Relaxed point defects in Th2CoTc3Si4 (Ccce)

Each is one defect in a periodic cell, named by the atoms that it adds and removes. Nearby atoms may have rearranged, and its site needn't be the most stable one. Unless it was free, the lattice is the bulk crystal's, which may come from another functional.

One Th vacancy (Co6Si24Tc18Th11), relaxed in r2SCAN:
59
Lattice="0 -9.7125 0 8.8963 4.8563 0 0 0 11.9622" pbc="T T T"
Tc 0.033 -4.879 0.034
Tc 5.931 -4.856 0.023
Co 2.965 -4.826 0.009
Co 0 -0.03 0.009
Tc 2.932 0.023 0.034
Co 5.931 0 0.015
Si 4.392 -6.002 1.448
Si 1.528 -3.716 1.448
Si 7.469 -3.71 1.448
Si 1.438 -1.14 1.448
Th 4.436 -2.409 1.499
Si 7.386 -1.139 1.464
Si 4.476 1.139 1.464
Th 7.426 2.409 1.499
Tc 0.03 -9.692 2.962
Tc 0.021 -4.852 2.963
Tc 2.936 -4.877 2.962
Tc 5.931 -4.856 2.965
Tc 2.944 -0.004 2.963
Tc 5.931 0 2.986
Si 1.521 -8.575 4.516
Si 1.445 -5.994 4.516
Si 4.461 -3.747 4.502
Th 1.483 -2.428 4.471
Th 7.391 -2.43 4.507
Si 4.395 -1.115 4.519
Si 7.466 1.115 4.519
Th 4.47 2.43 4.507
Si 7.401 3.747 4.502
Tc 0.006 -9.7 5.981
Co 0.005 -4.865 5.985
Tc 2.959 -4.869 5.981
Co 5.931 -4.856 5.97
Co 2.961 0.008 5.985
Tc 5.931 0 5.978
Si 4.485 -5.98 7.437
Si 1.449 -3.728 7.433
Si 7.377 -3.733 7.437
Si 1.517 -1.128 7.433
Si 7.447 -1.116 7.442
Si 4.415 1.116 7.442
Th 1.483 -7.284 7.462
Th 4.442 -2.425 7.462
Th 7.42 2.425 7.462
Tc 0.004 -9.709 8.97
Tc 0.011 -4.862 8.983
Tc 2.961 -4.86 8.97
Tc 5.931 -4.856 8.977
Tc 2.955 0.006 8.983
Tc 5.931 0 8.984
Si 1.434 -8.574 10.528
Si 1.532 -5.995 10.528
Si 4.413 -3.738 10.517
Th 1.483 -2.428 10.476
Th 7.401 -2.42 10.488
Si 4.463 -1.107 10.537
Si 7.399 1.107 10.537
Th 4.461 2.42 10.488
Si 7.449 3.738 10.517

One Tc vacancy (Co6Si24Tc17Th12), relaxed in r2SCAN:
59
Lattice="0 -9.7125 0 8.8963 4.8563 0 0 0 11.9622" pbc="T T T"
Tc 0 -4.856 0
Co 2.964 -4.856 0
Tc 5.928 -4.856 0
Co 0 0 0
Tc 2.968 0 0
Co 5.932 0 0
Th 1.499 -7.292 1.467
Si 4.414 -5.983 1.458
Si 1.517 -3.733 1.464
Si 7.438 -3.741 1.465
Th 4.448 -2.428 1.494
Si 1.459 -1.116 1.465
Si 7.38 -1.123 1.464
Si 4.483 1.127 1.458
Th 7.397 2.436 1.467
Tc 0 -4.856 3.008
Tc 2.947 -4.88 2.996
Tc 5.943 -4.891 3.019
Tc 0 0 3.022
Tc 2.953 0.035 3.019
Tc 5.949 0.024 2.996
Si 1.423 -6.006 4.548
Si 4.451 -3.735 4.514
Th 7.426 -2.464 4.504
Th 1.47 -2.392 4.504
Si 4.445 -1.121 4.514
Si 7.474 1.15 4.548
Th 4.448 2.428 4.506
Si 1.469 -8.699 4.637
Si 7.428 3.843 4.637
Co 0 -4.856 5.981
Tc 2.925 -4.856 5.981
Co 5.865 -4.856 5.981
Co 3.031 0 5.981
Tc 5.971 0 5.981
Si 7.428 -3.843 7.325
Si 1.469 -1.013 7.325
Si 4.451 -5.977 7.448
Si 1.423 -3.707 7.414
Si 7.474 -1.15 7.414
Si 4.445 1.121 7.448
Th 1.47 -7.32 7.458
Th 4.448 -2.428 7.456
Th 7.426 2.464 7.458
Tc 5.943 -4.822 8.943
Tc 0 0 8.941
Tc 2.953 -0.035 8.943
Tc 0 -4.856 8.954
Tc 2.947 -4.832 8.966
Tc 5.949 -0.024 8.966
Si 1.459 -8.597 10.497
Si 1.517 -5.979 10.499
Si 4.414 -3.73 10.504
Th 1.499 -2.421 10.495
Th 7.397 -2.436 10.495
Si 4.483 -1.127 10.504
Si 7.38 1.123 10.499
Th 4.448 2.428 10.468
Si 7.438 3.741 10.497

One Co vacancy (Co5Si24Tc18Th12), relaxed in r2SCAN:
59
Lattice="0 -9.7125 0 8.8963 4.8563 0 0 0 11.9622" pbc="T T T"
Tc 0 -4.856 0
Co 2.956 -4.856 0
Tc 5.915 -4.856 0
Tc 2.981 0 0
Co 5.94 0 0
Si 1.518 -3.722 1.449
Si 7.378 -1.134 1.449
Th 1.489 -7.297 1.495
Si 4.406 -5.992 1.454
Si 7.434 -3.747 1.479
Th 4.448 -2.428 1.505
Si 1.462 -1.11 1.479
Si 4.49 1.135 1.454
Th 7.408 2.441 1.495
Tc 0 -4.856 2.97
Tc 2.965 -4.862 2.988
Tc 5.938 -4.869 2.987
Tc 0 0 3.038
Tc 2.958 0.013 2.987
Tc 5.932 0.006 2.988
Si 1.524 -8.566 4.544
Si 1.446 -5.975 4.523
Si 4.486 -3.735 4.52
Th 1.494 -2.451 4.506
Th 7.403 -2.405 4.506
Si 4.41 -1.121 4.52
Si 7.45 1.119 4.523
Th 4.448 2.428 4.504
Si 7.372 3.71 4.544
Co 0 -4.856 5.981
Tc 2.967 -4.856 5.981
Co 5.927 -4.856 5.981
Tc 0 0 5.981
Co 2.969 0 5.981
Tc 5.929 0 5.981
Si 4.486 -5.977 7.442
Si 1.446 -3.737 7.439
Si 7.372 -3.71 7.418
Si 1.524 -1.146 7.418
Si 7.45 -1.119 7.439
Si 4.41 1.121 7.442
Th 1.494 -7.262 7.456
Th 4.448 -2.428 7.458
Th 7.403 2.405 7.456
Tc 0 0 8.924
Tc 0 -4.856 8.992
Tc 2.965 -4.851 8.974
Tc 5.938 -4.843 8.975
Tc 2.958 -0.013 8.975
Tc 5.932 -0.006 8.974
Si 1.462 -8.603 10.483
Si 1.518 -5.99 10.513
Si 4.406 -3.721 10.508
Th 1.489 -2.416 10.467
Th 7.408 -2.441 10.467
Si 4.49 -1.135 10.508
Si 7.378 1.134 10.513
Th 4.448 2.428 10.457
Si 7.434 3.747 10.483

One Si vacancy (Co6Si23Tc18Th12), relaxed in r2SCAN:
59
Lattice="0 -9.7125 0 8.8963 4.8563 0 0 0 11.9622" pbc="T T T"
Co 2.953 -4.889 0.01
Co 5.921 0.011 0.022
Tc 8.871 0.077 0.003
Tc 2.508 -0.119 0.365
Si 7.493 -3.787 1.444
Si 4.463 1.134 1.411
Th 1.461 -7.186 1.502
Si 4.426 -5.991 1.466
Si 1.533 -3.785 1.484
Th 4.48 -2.515 1.488
Si 7.368 -1.125 1.452
Th 7.428 2.446 1.456
Tc 0.314 -0.106 2.768
Tc 2.947 -0.102 2.87
Tc 6.017 -4.9 2.99
Tc 3.013 -4.834 3.004
Tc 5.884 -0.001 2.98
Tc 8.894 -0.035 2.992
Si 7.51 3.71 4.449
Si 1.591 -8.585 4.511
Si 1.487 -5.978 4.519
Si 4.56 -3.761 4.541
Th 1.528 -2.467 4.516
Th 7.467 -2.468 4.46
Si 4.433 -1.157 4.537
Si 7.458 1.11 4.505
Th 4.487 2.421 4.502
Tc 0.053 0.004 5.923
Co 0.006 -4.875 5.972
Tc 3.009 -4.87 5.989
Co 5.994 -4.909 5.957
Co 2.987 -0.014 6.004
Tc 5.924 0.027 5.984
Si 1.462 -3.755 7.435
Si 7.401 -3.737 7.397
Si 1.522 -1.129 7.441
Si 7.428 -1.123 7.432
Th 7.431 2.407 7.448
Th 1.485 -7.274 7.458
Si 4.509 -6.003 7.453
Th 4.463 -2.43 7.479
Si 4.404 1.099 7.481
Tc 8.893 -4.85 8.947
Tc 2.968 -4.885 8.98
Tc 5.916 -4.807 8.96
Tc 5.869 -0.072 9.027
Tc 8.865 0.023 8.962
Tc 2.921 -0.004 9.063
Si 1.398 -8.551 10.52
Th 4.37 -7.326 10.522
Si 1.471 -5.962 10.51
Si 4.379 -3.72 10.521
Th 1.454 -2.478 10.473
Th 7.363 -2.435 10.487
Si 7.324 1.136 10.479
Si 7.413 3.743 10.464
Si 4.356 -1.081 10.661
Tc 5.909 -4.865 11.945
Co 8.866 -4.836 11.904
